Relaxed structures: GaSb/In0.1875Ga0.8125As0.1875Sb0.8125 on GaSb(001)

Each layer is strained to the substrate's lattice, and an alloy is one quasirandom cell.

A superlattice of the two layers (As4Ga43In5Sb44), relaxed in r2SCAN:
96
Lattice="8.6394 0 0 0 8.6394 0 0 0 36.6162" pbc="T T T"
Ga 0.02 0.115 0.733
Ga 0.022 4.196 0.725
Ga 4.298 0.013 0.796
Ga 4.294 4.303 0.836
Sb 2.144 0.042 2.313
Sb 6.493 0.018 2.267
Sb 2.132 4.278 2.327
Sb 6.503 4.3 2.274
Ga 6.479 2.157 3.82
Ga 2.131 6.482 3.792
Ga 6.508 6.48 3.781
Ga 2.16 2.156 3.877
Sb 4.322 6.478 5.297
Sb 8.636 6.481 5.345
Sb 4.333 2.159 5.362
Sb 8.626 2.158 5.361
Ga 4.324 4.333 6.859
Ga 8.636 4.323 6.871
Ga 4.324 8.625 6.858
Ga 8.636 8.637 6.87
Sb 2.162 4.324 8.388
Sb 6.478 4.326 8.393
Sb 2.159 8.636 8.383
Sb 6.48 8.635 8.388
Ga 2.158 2.157 9.911
Ga 6.482 2.157 9.91
Ga 2.155 6.483 9.914
Ga 6.485 6.484 9.912
Sb 4.322 2.15 11.43
Sb 8.638 2.161 11.449
Sb 4.324 6.491 11.422
Sb 8.636 6.479 11.443
Ga 4.326 4.325 12.921
Ga 8.633 4.326 12.979
Ga 4.325 8.636 12.968
Ga 8.635 8.634 12.974
Sb 2.19 4.338 14.455
Sb 6.449 4.326 14.485
Sb 2.164 8.626 14.487
Sb 6.477 8.637 14.509
Ga 2.177 2.177 15.954
Ga 6.461 2.172 16.019
Ga 2.194 6.467 16.023
Ga 6.446 6.472 16.038
Sb 4.284 2.146 17.531
Sb 0.031 2.234 17.463
Sb 0.008 6.399 17.494
Sb 4.311 6.5 17.627
In 0.049 0.008 19.112
Ga 0.031 4.303 19.075
Ga 4.298 4.275 19.075
Ga 4.274 0.055 19.156
Sb 6.481 4.224 20.543
Sb 2.17 4.307 20.647
Sb 6.413 0.132 20.673
Sb 2.229 0.019 20.837
Ga 2.214 6.412 22.249
In 6.424 6.457 22.169
Ga 2.09 2.238 22.307
Ga 6.548 2.223 22.256
As 8.615 2.29 23.667
Sb 0.058 6.37 23.729
Sb 4.344 2.202 23.765
Sb 4.265 6.452 23.905
In 0.005 0.113 25.161
Ga 4.312 0.057 25.311
Ga 8.567 4.223 25.259
Ga 4.422 4.27 25.388
As 6.511 4.274 26.746
Sb 6.435 0.018 26.847
Sb 2.151 4.27 26.758
Sb 2.201 0.043 26.866
Ga 6.465 6.335 28.182
Ga 6.537 2.28 28.27
Ga 2.182 6.438 28.264
Ga 2.081 2.202 28.361
As 8.622 2.271 29.666
Sb 8.622 6.369 29.694
Sb 4.316 2.203 29.778
Sb 4.342 6.435 29.818
In 8.628 0.106 31.166
Ga 0.014 4.204 31.202
Ga 4.325 0.042 31.292
Ga 4.305 4.278 31.371
Sb 6.43 0.129 32.843
Sb 6.532 4.189 32.774
Sb 2.108 4.277 32.842
Sb 2.202 0.026 32.867
Ga 2.138 6.466 34.334
In 6.493 6.46 34.346
Ga 2.073 2.161 34.445
Ga 6.57 2.18 34.477
As 0.011 2.148 35.884
Sb 4.313 2.178 35.904
Sb 4.224 6.458 35.941
Sb 0.09 6.482 35.963
